Relaxed structures from a DFT study of B at the coincidence interface of Mo(110) with N-terminated WC-type TaN(0001)

They can include metastable forms and reference structures, such as a clean host or a free molecule. Learned potentials proposed many of the starting structures, and made any amorphous part.

A periodic cell (BMo89N56Ta42), relaxed in r2SCAN with the first 43 atoms held:
188
Lattice="0 7.7175 0 -13.6428 0 0 0.6107 1.8029 22.695" pbc="T T T"
Ta -2.503 2.002 19.205
Ta -5.38 2.527 19.199
Ta -0.578 4.255 19.222
Ta -3.467 4.739 19.202
Ta -6.343 5.292 19.223
Ta -1.54 6.986 19.209
Ta -4.421 7.488 19.194
Ta -7.311 8.058 19.226
Ta 0.396 9.234 19.241
Ta -8.296 3.112 19.259
Ta -11.268 3.704 19.316
Ta -9.288 5.874 19.284
Ta -12.262 6.477 19.276
Ta -10.272 8.638 19.3
N -6.949 1.996 20.497
N -7.91 4.771 20.52
N -5.987 6.945 20.514
N -8.869 7.511 20.513
N -9.873 2.564 20.58
N -13.005 3.226 20.629
N -2.207 3.646 20.614
N -5.044 4.138 20.58
N -0.305 5.943 20.621
N -3.147 6.373 20.606
N -12.034 8.201 20.637
N -1.248 8.647 20.626
N -4.09 9.1 20.596
N -10.993 5.407 20.696
Mo -2.553 1.939 22.058
Mo -5.4 2.187 22.071
Mo -0.736 4.326 22.074
Mo -3.5 4.634 22.053
Mo -12.505 6.724 22.143
Mo -1.613 6.983 22.061
Mo -4.436 7.294 22.051
Mo 0.211 9.377 22.099
Mo -10.798 1.793 22.237
Mo -8.129 2.03 22.219
Mo -9.119 4.539 22.16
Mo -6.352 4.677 22.176
Mo -9.86 7.12 22.222
Mo -7.203 7.239 22.205
Mo -11.783 4.179 22.285
Mo -2.377 1.401 1.628
Mo -7.862 1.479 1.615
Mo -5.094 1.48 1.601
Mo -8.792 4.022 1.65
Mo -3.274 4.008 1.607
Mo -6.012 4.056 1.595
Mo -1.463 6.509 1.637
Mo -6.924 6.63 1.617
Mo -4.183 6.606 1.596
Mo -11.507 3.923 1.74
Mo -0.564 3.905 1.679
Mo -12.427 6.466 1.735
Mo -9.69 6.571 1.728
Mo -13.328 1.312 1.756
Mo -10.602 1.386 1.756
Mo -4.214 2.751 3.846
Mo -5.118 5.327 3.845
Mo -6.03 7.892 3.839
Mo -9.675 2.687 3.918
Mo -6.942 2.733 3.854
Mo -1.504 2.724 3.912
Mo -13.331 5.27 3.942
Mo -10.587 5.253 3.942
Mo -7.849 5.284 3.874
Mo -2.404 5.302 3.885
Mo -8.763 7.837 3.903
Mo -3.309 7.884 3.867
Mo -0.598 7.858 3.937
Mo -12.425 2.69 3.967
Mo -11.503 7.824 3.965
Mo -7.89 1.342 6.043
Mo -6.048 3.978 6.031
Mo -10.61 1.377 6.149
Mo -5.127 1.428 6.062
Mo -2.418 1.48 6.132
Mo -8.776 3.943 6.108
Mo -3.314 4.035 6.088
Mo -9.679 6.506 6.137
Mo -6.945 6.53 6.069
Mo -4.204 6.614 6.063
Mo -1.505 6.616 6.141
Mo -13.334 1.437 6.17
Mo -11.51 3.969 6.16
Mo -0.605 4.031 6.164
Mo -12.424 6.559 6.171
Mo -7.035 2.452 8.168
Mo -5.081 5.36 8.235
Mo -9.67 2.573 8.346
Mo -4.261 2.847 8.326
Mo -7.831 5.115 8.333
Mo -8.777 7.693 8.327
Mo -6.059 7.763 8.316
Mo -12.383 2.687 8.416
Mo -1.49 2.837 8.4
Mo -10.565 5.171 8.374
Mo -13.295 5.312 8.419
Mo -2.404 5.432 8.38
Mo -11.459 7.778 8.401
Mo -0.579 7.938 8.414
Mo -3.321 8.021 8.368
B -6.209 3.87 9.48
Mo -10.279 1.034 10.635
Mo -13.167 1.421 10.634
Mo -2.421 1.806 10.617
Mo -5.351 2.206 10.624
Mo -8.268 3.262 10.615
Mo -11.225 3.74 10.635
Mo -0.497 4.117 10.633
Mo -3.381 4.538 10.611
Mo -9.318 6.013 10.637
Mo -12.213 6.45 10.638
Mo -1.46 6.794 10.62
Mo -6.47 5.583 10.669
Mo -4.378 7.335 10.662
Mo -7.395 8.193 10.661
N -9.931 2.649 12.049
N -2.121 3.584 12.041
N -3.094 6.329 12.033
N -4.05 1.376 12.072
N -7.05 2.071 12.077
N -12.846 3.109 12.063
N -5.059 4.211 12.077
N -8.018 4.867 12.056
N -10.914 5.376 12.065
N -0.175 5.832 12.062
N -6.063 7.043 12.14
N -8.997 7.612 12.067
N -11.883 8.105 12.067
N -1.144 8.567 12.056
Ta -5.395 2.563 13.446
Ta -3.449 4.724 13.445
Ta -13.188 1.457 13.472
Ta -2.464 1.966 13.456
Ta -8.331 3.16 13.468
Ta -11.243 3.694 13.478
Ta -0.516 4.194 13.464
Ta -6.371 5.33 13.463
Ta -9.307 5.915 13.482
Ta -12.217 6.435 13.477
Ta -1.492 6.936 13.456
Ta -4.418 7.498 13.473
Ta -7.362 8.113 13.487
Ta -10.277 8.669 13.481
N -4.097 1.446 14.895
N -7.031 2.03 14.912
N -9.952 2.59 14.93
N -12.862 3.119 14.921
N -2.143 3.644 14.895
N -5.076 4.207 14.892
N -8.008 4.789 14.921
N -10.924 5.338 14.934
N -0.193 5.864 14.911
N -3.118 6.397 14.893
N -6.055 6.975 14.913
N -8.985 7.55 14.931
N -11.893 8.089 14.929
N -1.167 8.611 14.903
Ta -2.476 2 16.33
Ta -5.403 2.552 16.328
Ta -0.527 4.218 16.347
Ta -3.451 4.751 16.325
Ta -6.38 5.314 16.343
Ta -1.502 6.966 16.336
Ta -4.426 7.508 16.329
Ta -13.196 1.47 16.361
Ta -8.331 3.123 16.366
Ta -11.251 3.682 16.39
Ta -9.306 5.883 16.38
Ta -12.224 6.435 16.376
Ta -7.356 8.078 16.356
Ta -10.28 8.643 16.386
N -4.098 1.44 17.751
N -7.021 2.007 17.768
N -9.957 2.576 17.827
N -12.881 3.144 17.807
N -2.159 3.658 17.763
N -5.071 4.196 17.756
N -8.001 4.769 17.789
N -10.938 5.337 17.838
N -0.213 5.89 17.789
N -3.127 6.403 17.754
N -6.043 6.955 17.759
N -8.982 7.528 17.804
N -11.91 8.102 17.819
N -1.186 8.632 17.774

A periodic cell (BMo89N56Ta42), relaxed in r2SCAN with the first 43 atoms held:
188
Lattice="0 7.7175 0 -13.6428 0 0 0.6107 1.8029 22.695" pbc="T T T"
Ta -2.503 2.002 19.205
Ta -5.38 2.527 19.199
Ta -0.578 4.255 19.222
Ta -3.467 4.739 19.202
Ta -6.343 5.292 19.223
Ta -1.54 6.986 19.209
Ta -4.421 7.488 19.194
Ta -7.311 8.058 19.226
Ta 0.396 9.234 19.241
Ta -8.296 3.112 19.259
Ta -11.268 3.704 19.316
Ta -9.288 5.874 19.284
Ta -12.262 6.477 19.276
Ta -10.272 8.638 19.3
N -6.949 1.996 20.497
N -7.91 4.771 20.52
N -5.987 6.945 20.514
N -8.869 7.511 20.513
N -9.873 2.564 20.58
N -13.005 3.226 20.629
N -2.207 3.646 20.614
N -5.044 4.138 20.58
N -0.305 5.943 20.621
N -3.147 6.373 20.606
N -12.034 8.201 20.637
N -1.248 8.647 20.626
N -4.09 9.1 20.596
N -10.993 5.407 20.696
Mo -2.553 1.939 22.058
Mo -5.4 2.187 22.071
Mo -0.736 4.326 22.074
Mo -3.5 4.634 22.053
Mo -12.505 6.724 22.143
Mo -1.613 6.983 22.061
Mo -4.436 7.294 22.051
Mo 0.211 9.377 22.099
Mo -10.798 1.793 22.237
Mo -8.129 2.03 22.219
Mo -9.119 4.539 22.16
Mo -6.352 4.677 22.176
Mo -9.86 7.12 22.222
Mo -7.203 7.239 22.205
Mo -11.783 4.179 22.285
Mo -2.369 1.38 1.624
Mo -7.859 1.464 1.62
Mo -5.09 1.463 1.6
Mo -8.791 4.004 1.649
Mo -6.01 4.039 1.598
Mo -3.267 3.988 1.602
Mo -1.454 6.485 1.637
Mo -6.92 6.613 1.617
Mo -4.181 6.588 1.593
Mo -11.5 3.906 1.746
Mo -0.554 3.888 1.677
Mo -12.416 6.449 1.733
Mo -9.687 6.555 1.731
Mo -13.32 1.293 1.756
Mo -10.595 1.37 1.757
Mo -4.207 2.708 3.838
Mo -5.112 5.276 3.839
Mo -6.028 7.848 3.842
Mo -9.666 2.649 3.933
Mo -6.939 2.694 3.859
Mo -1.494 2.688 3.905
Mo -13.321 5.237 3.945
Mo -10.578 5.219 3.948
Mo -7.848 5.242 3.873
Mo -2.396 5.264 3.874
Mo -8.756 7.808 3.912
Mo -3.295 7.843 3.855
Mo -0.584 7.817 3.926
Mo -12.414 2.657 3.967
Mo -11.495 7.794 3.971
Mo -5.128 1.354 6.025
Mo -6.972 6.436 6.028
Mo -7.855 1.319 6.099
Mo -2.397 1.403 6.092
Mo -8.759 3.881 6.133
Mo -6.033 3.902 6.051
Mo -3.288 3.984 6.077
Mo -9.685 6.464 6.139
Mo -4.207 6.513 6.061
Mo -1.497 6.56 6.141
Mo -10.587 1.339 6.16
Mo -13.326 1.397 6.173
Mo -11.5 3.929 6.172
Mo -0.588 3.983 6.158
Mo -12.413 6.521 6.172
Mo -6.111 7.529 8.148
Mo -4.17 2.697 8.233
Mo -6.903 2.465 8.341
Mo -7.858 5.047 8.318
Mo -5.139 5.119 8.309
Mo -8.751 7.644 8.334
Mo -3.327 7.903 8.326
Mo -9.643 2.521 8.362
Mo -12.367 2.65 8.421
Mo -1.487 2.777 8.4
Mo -10.539 5.126 8.393
Mo -13.293 5.274 8.418
Mo -2.4 5.366 8.386
Mo -11.456 7.744 8.411
Mo -0.563 7.894 8.408
B -5.236 1.168 9.492
Mo -10.273 1.033 10.635
Mo -13.189 1.419 10.639
Mo -2.452 1.799 10.611
Mo -8.372 3.292 10.637
Mo -11.262 3.748 10.64
Mo -0.504 4.094 10.625
Mo -9.328 6.038 10.633
Mo -12.217 6.441 10.64
Mo -1.462 6.815 10.617
Mo -4.397 7.177 10.612
Mo -7.303 8.256 10.614
Mo -5.529 2.869 10.676
Mo -3.424 4.592 10.659
Mo -6.44 5.461 10.658
N -2.132 3.61 12.044
N -8.975 7.645 12.045
N -1.165 8.583 12.045
N -4.091 1.484 12.081
N -7.061 2.14 12.053
N -9.961 2.656 12.065
N -12.861 3.116 12.067
N -5.097 4.315 12.143
N -8.044 4.888 12.066
N -10.928 5.388 12.069
N -0.186 5.848 12.061
N -3.089 6.367 12.069
N -6.086 7.057 12.069
N -11.89 8.111 12.065
Ta -2.484 1.996 13.448
Ta -4.429 7.548 13.44
Ta -13.199 1.469 13.47
Ta -5.407 2.597 13.461
Ta -8.348 3.184 13.478
Ta -11.258 3.708 13.482
Ta -0.53 4.211 13.464
Ta -3.453 4.767 13.473
Ta -6.4 5.38 13.482
Ta -9.318 5.94 13.479
Ta -12.227 6.449 13.479
Ta -1.5 6.957 13.459
Ta -7.369 8.144 13.461
Ta -10.283 8.684 13.477
N -4.108 1.469 14.889
N -7.042 2.049 14.911
N -9.962 2.603 14.933
N -12.871 3.131 14.921
N -2.152 3.664 14.899
N -5.087 4.238 14.91
N -8.02 4.812 14.925
N -10.932 5.353 14.934
N -0.201 5.878 14.912
N -3.129 6.428 14.896
N -6.063 7.008 14.904
N -8.989 7.569 14.924
N -11.9 8.101 14.928
N -1.177 8.628 14.902
Ta -2.482 2.013 16.328
Ta -5.41 2.569 16.332
Ta -0.533 4.23 16.348
Ta -3.458 4.768 16.332
Ta -6.387 5.332 16.347
Ta -1.507 6.98 16.337
Ta -4.433 7.526 16.323
Ta -7.362 8.094 16.349
Ta 0.44 1.48 16.36
Ta -8.338 3.137 16.368
Ta -11.257 3.692 16.39
Ta -9.312 5.896 16.38
Ta -12.229 6.445 16.377
Ta -10.285 8.654 16.384
N -4.1 1.447 17.75
N -7.025 2.014 17.768
N -9.961 2.582 17.828
N -12.884 3.149 17.808
N -2.162 3.665 17.764
N -5.075 4.205 17.759
N -8.005 4.778 17.79
N -10.941 5.343 17.838
N -0.216 5.896 17.789
N -3.131 6.413 17.754
N -6.045 6.966 17.758
N -8.984 7.536 17.803
N -11.913 8.108 17.819
N -1.189 8.64 17.773

A periodic cell (BMo89N56Ta42), relaxed in r2SCAN with the first 43 atoms held:
188
Lattice="0 7.7175 0 -13.6428 0 0 0.6107 1.8029 22.695" pbc="T T T"
Ta -2.503 2.002 19.205
Ta -5.38 2.527 19.199
Ta -0.578 4.255 19.222
Ta -3.467 4.739 19.202
Ta -6.343 5.292 19.223
Ta -1.54 6.986 19.209
Ta -4.421 7.488 19.194
Ta -7.311 8.058 19.226
Ta 0.396 9.234 19.241
Ta -8.296 3.112 19.259
Ta -11.268 3.704 19.316
Ta -9.288 5.874 19.284
Ta -12.262 6.477 19.276
Ta -10.272 8.638 19.3
N -6.949 1.996 20.497
N -7.91 4.771 20.52
N -5.987 6.945 20.514
N -8.869 7.511 20.513
N -9.873 2.564 20.58
N -13.005 3.226 20.629
N -2.207 3.646 20.614
N -5.044 4.138 20.58
N -0.305 5.943 20.621
N -3.147 6.373 20.606
N -12.034 8.201 20.637
N -1.248 8.647 20.626
N -4.09 9.1 20.596
N -10.993 5.407 20.696
Mo -2.553 1.939 22.058
Mo -5.4 2.187 22.071
Mo -0.736 4.326 22.074
Mo -3.5 4.634 22.053
Mo -12.505 6.724 22.143
Mo -1.613 6.983 22.061
Mo -4.436 7.294 22.051
Mo 0.211 9.377 22.099
Mo -10.798 1.793 22.237
Mo -8.129 2.03 22.219
Mo -9.119 4.539 22.16
Mo -6.352 4.677 22.176
Mo -9.86 7.12 22.222
Mo -7.203 7.239 22.205
Mo -11.783 4.179 22.285
Mo -2.36 1.396 1.618
Mo -7.85 1.483 1.618
Mo -5.086 1.482 1.599
Mo -3.264 4.007 1.597
Mo -6.002 4.058 1.596
Mo -1.447 6.501 1.631
Mo -6.914 6.635 1.618
Mo -4.176 6.605 1.59
Mo -13.305 1.307 1.747
Mo -11.482 3.922 1.739
Mo -0.542 3.899 1.673
Mo -8.776 4.027 1.652
Mo -12.403 6.465 1.729
Mo -9.671 6.576 1.73
Mo -10.58 1.39 1.757
Mo -4.196 2.748 3.831
Mo -5.105 5.329 3.839
Mo -6.014 7.898 3.847
Mo -3.279 7.879 3.848
Mo -9.641 2.686 3.93
Mo -6.923 2.743 3.862
Mo -1.468 2.723 3.883
Mo -13.288 5.26 3.922
Mo -10.552 5.254 3.944
Mo -7.824 5.291 3.881
Mo -2.372 5.298 3.861
Mo -8.731 7.847 3.918
Mo -0.559 7.848 3.916
Mo -12.388 2.686 3.96
Mo -11.466 7.825 3.962
Mo -5.098 1.434 6.029
Mo -3.263 4.04 6.04
Mo -7.819 1.402 6.112
Mo -2.361 1.451 6.066
Mo -8.729 3.961 6.133
Mo -6.019 3.989 6.053
Mo -0.552 4.01 6.146
Mo -9.643 6.531 6.135
Mo -6.92 6.549 6.084
Mo -4.186 6.574 6.05
Mo -1.439 6.574 6.086
Mo -13.288 1.426 6.157
Mo -10.559 1.393 6.155
Mo -11.47 3.973 6.161
Mo -12.382 6.559 6.164
Mo -4.131 2.832 8.156
Mo -3.181 7.855 8.184
Mo -6.916 2.609 8.344
Mo -7.836 5.164 8.327
Mo -5.101 5.292 8.29
Mo -8.748 7.729 8.327
Mo -6.034 7.769 8.279
Mo -9.628 2.587 8.357
Mo -12.351 2.677 8.416
Mo -1.452 2.802 8.38
Mo -10.532 5.175 8.384
Mo -13.261 5.289 8.413
Mo -2.356 5.367 8.352
Mo -11.432 7.775 8.401
Mo -0.537 7.915 8.398
B -4.468 1.241 9.465
Mo -10.288 1.04 10.639
Mo -13.189 1.413 10.626
Mo -2.552 1.804 10.608
Mo -11.25 3.746 10.642
Mo -0.5 4.108 10.618
Mo -3.401 4.569 10.62
Mo -9.318 6.017 10.644
Mo -12.219 6.449 10.638
Mo -1.468 6.779 10.593
Mo -5.465 2.615 10.714
Mo -8.361 3.266 10.651
Mo -6.376 5.401 10.651
Mo -4.461 7.301 10.709
Mo -7.39 8.188 10.652
N -2.151 3.58 12.036
N -3.113 6.34 12.045
N -1.195 8.572 12.029
N -4.146 1.43 12.115
N -7.082 2.092 12.071
N -9.968 2.645 12.071
N -12.869 3.113 12.062
N -5.118 4.237 12.076
N -8.047 4.859 12.078
N -10.931 5.38 12.068
N -0.197 5.835 12.051
N -6.107 7.004 12.08
N -9.003 7.618 12.068
N -11.901 8.109 12.063
Ta -1.514 6.942 13.446
Ta -13.216 1.458 13.462
Ta -2.498 1.974 13.452
Ta -5.43 2.566 13.483
Ta -8.359 3.161 13.486
Ta -11.269 3.696 13.483
Ta -0.541 4.197 13.457
Ta -3.468 4.735 13.453
Ta -6.41 5.339 13.478
Ta -9.326 5.918 13.485
Ta -12.237 6.438 13.475
Ta -4.449 7.503 13.477
Ta -7.383 8.113 13.479
Ta -10.297 8.67 13.483
N -4.116 1.449 14.903
N -7.053 2.028 14.923
N -9.973 2.591 14.938
N -12.883 3.12 14.918
N -2.162 3.649 14.894
N -5.095 4.216 14.907
N -8.028 4.793 14.929
N -10.943 5.342 14.935
N -0.212 5.868 14.905
N -3.136 6.403 14.893
N -6.076 6.98 14.915
N -9 7.553 14.932
N -11.912 8.091 14.926
N -1.189 8.615 14.895
Ta -2.488 2.002 16.33
Ta -5.416 2.555 16.339
Ta -0.54 4.221 16.345
Ta -3.463 4.755 16.328
Ta -6.393 5.316 16.35
Ta -1.513 6.969 16.333
Ta -4.438 7.511 16.332
Ta 0.432 1.471 16.357
Ta -8.346 3.125 16.373
Ta -11.265 3.684 16.391
Ta -9.32 5.885 16.383
Ta -12.238 6.438 16.375
Ta -7.37 8.079 16.357
Ta -10.294 8.645 16.387
N -4.103 1.44 17.753
N -7.029 2.007 17.772
N -9.966 2.577 17.829
N -12.889 3.144 17.806
N -2.165 3.66 17.763
N -5.076 4.199 17.76
N -8.009 4.771 17.792
N -10.946 5.338 17.839
N -0.22 5.891 17.787
N -3.133 6.405 17.754
N -6.049 6.957 17.761
N -8.99 7.529 17.805
N -11.919 8.103 17.818
N -1.193 8.634 17.772

A periodic cell (BMo89N56Ta42), relaxed in r2SCAN with the first 43 atoms held:
188
Lattice="0 7.7175 0 -13.6428 0 0 0.6107 1.8029 22.695" pbc="T T T"
Ta -2.503 2.002 19.205
Ta -5.38 2.527 19.199
Ta -0.578 4.255 19.222
Ta -3.467 4.739 19.202
Ta -6.343 5.292 19.223
Ta -1.54 6.986 19.209
Ta -4.421 7.488 19.194
Ta -7.311 8.058 19.226
Ta 0.396 9.234 19.241
Ta -8.296 3.112 19.259
Ta -11.268 3.704 19.316
Ta -9.288 5.874 19.284
Ta -12.262 6.477 19.276
Ta -10.272 8.638 19.3
N -6.949 1.996 20.497
N -7.91 4.771 20.52
N -5.987 6.945 20.514
N -8.869 7.511 20.513
N -9.873 2.564 20.58
N -13.005 3.226 20.629
N -2.207 3.646 20.614
N -5.044 4.138 20.58
N -0.305 5.943 20.621
N -3.147 6.373 20.606
N -12.034 8.201 20.637
N -1.248 8.647 20.626
N -4.09 9.1 20.596
N -10.993 5.407 20.696
Mo -2.553 1.939 22.058
Mo -5.4 2.187 22.071
Mo -0.736 4.326 22.074
Mo -3.5 4.634 22.053
Mo -12.505 6.724 22.143
Mo -1.613 6.983 22.061
Mo -4.436 7.294 22.051
Mo 0.211 9.377 22.099
Mo -10.798 1.793 22.237
Mo -8.129 2.03 22.219
Mo -9.119 4.539 22.16
Mo -6.352 4.677 22.176
Mo -9.86 7.12 22.222
Mo -7.203 7.239 22.205
Mo -11.783 4.179 22.285
Mo -2.378 1.396 1.623
Mo -7.856 1.477 1.622
Mo -5.096 1.476 1.607
Mo -3.278 4.004 1.605
Mo -6.011 4.051 1.603
Mo -1.464 6.5 1.633
Mo -6.92 6.625 1.624
Mo -4.19 6.604 1.598
Mo -13.327 1.307 1.746
Mo -11.497 3.92 1.739
Mo -0.562 3.901 1.673
Mo -8.784 4.021 1.653
Mo -12.418 6.463 1.728
Mo -9.679 6.572 1.73
Mo -10.591 1.385 1.757
Mo -9.659 2.678 3.93
Mo -6.934 2.728 3.873
Mo -4.214 2.734 3.85
Mo -1.503 2.717 3.897
Mo -13.328 5.262 3.921
Mo -10.573 5.25 3.937
Mo -7.835 5.278 3.884
Mo -5.121 5.309 3.861
Mo -2.406 5.292 3.873
Mo -11.498 7.82 3.949
Mo -8.743 7.834 3.919
Mo -0.593 7.843 3.914
Mo -6.029 7.885 3.861
Mo -3.308 7.87 3.862
Mo -12.417 2.683 3.951
Mo -13.334 1.429 6.149
Mo -10.594 1.378 6.127
Mo -7.84 1.373 6.122
Mo -5.126 1.409 6.069
Mo -2.395 1.434 6.089
Mo -11.525 3.985 6.128
Mo -8.746 3.952 6.121
Mo -6.028 3.964 6.069
Mo -3.302 4.004 6.09
Mo -0.599 4.012 6.138
Mo -9.682 6.508 6.109
Mo -6.933 6.527 6.108
Mo -4.215 6.56 6.079
Mo -1.494 6.581 6.114
Mo -12.427 6.559 6.152
Mo -9.804 2.695 8.278
Mo -4.178 2.73 8.269
Mo -7.849 5.127 8.333
Mo -5.118 5.214 8.321
Mo -8.778 7.688 8.315
Mo -3.277 7.929 8.301
Mo -6.93 2.528 8.381
Mo -12.419 2.705 8.398
Mo -1.485 2.812 8.386
Mo -10.576 5.221 8.374
Mo -13.294 5.314 8.408
Mo -2.387 5.386 8.359
Mo -5.982 7.706 8.359
Mo -11.485 7.8 8.384
Mo -0.569 7.925 8.403
B -8.516 1.632 9.559
Mo -10.339 1.055 10.633
Mo -13.175 1.424 10.631
Mo -2.444 1.814 10.618
Mo -5.317 2.593 10.624
Mo -8.408 3.427 10.642
Mo -11.265 3.783 10.639
Mo -0.498 4.115 10.624
Mo -3.399 4.587 10.636
Mo -9.314 6.051 10.646
Mo -12.221 6.457 10.645
Mo -1.456 6.809 10.615
Mo -4.325 7.416 10.637
Mo -6.337 5.389 10.651
Mo -7.23 8.089 10.656
N -4.104 1.415 12.019
N -2.127 3.593 12.037
N -5.094 4.22 12.047
N -3.102 6.345 12.03
N -1.154 8.57 12.046
N -7.028 2.067 12.082
N -9.975 2.674 12.07
N -12.861 3.12 12.068
N -8.013 4.89 12.111
N -10.925 5.394 12.071
N -0.184 5.839 12.061
N -6.038 6.987 12.102
N -8.996 7.605 12.096
N -11.896 8.11 12.077
Ta -2.478 1.976 13.449
Ta -13.199 1.464 13.474
Ta -5.41 2.562 13.451
Ta -8.333 3.16 13.466
Ta -11.258 3.705 13.486
Ta -0.528 4.202 13.465
Ta -3.452 4.735 13.452
Ta -6.38 5.342 13.477
Ta -9.312 5.928 13.491
Ta -12.228 6.443 13.483
Ta -1.499 6.945 13.456
Ta -4.421 7.504 13.457
Ta -7.36 8.115 13.468
Ta -10.285 8.677 13.48
N -4.102 1.45 14.889
N -7.035 2.031 14.908
N -9.958 2.596 14.932
N -12.871 3.125 14.924
N -2.151 3.651 14.893
N -5.079 4.212 14.898
N -8.012 4.794 14.926
N -10.931 5.346 14.939
N -0.201 5.871 14.912
N -3.124 6.405 14.891
N -6.054 6.981 14.908
N -8.987 7.559 14.931
N -11.899 8.096 14.93
N -1.176 8.619 14.9
Ta -2.481 2.004 16.328
Ta -5.406 2.555 16.329
Ta -0.532 4.223 16.348
Ta -3.455 4.756 16.327
Ta -6.382 5.317 16.346
Ta -1.506 6.971 16.336
Ta -4.429 7.513 16.326
Ta 0.441 1.474 16.361
Ta -8.334 3.127 16.366
Ta -11.255 3.686 16.392
Ta -9.309 5.887 16.383
Ta -12.228 6.44 16.379
Ta -7.358 8.081 16.351
Ta -10.283 8.648 16.385
N -4.099 1.442 17.75
N -7.023 2.008 17.768
N -9.959 2.578 17.827
N -12.884 3.146 17.808
N -2.162 3.66 17.763
N -5.072 4.198 17.758
N -8.003 4.771 17.79
N -10.94 5.34 17.839
N -0.216 5.892 17.789
N -3.129 6.405 17.753
N -6.044 6.958 17.759
N -8.983 7.531 17.804
N -11.913 8.105 17.82
N -1.189 8.635 17.773
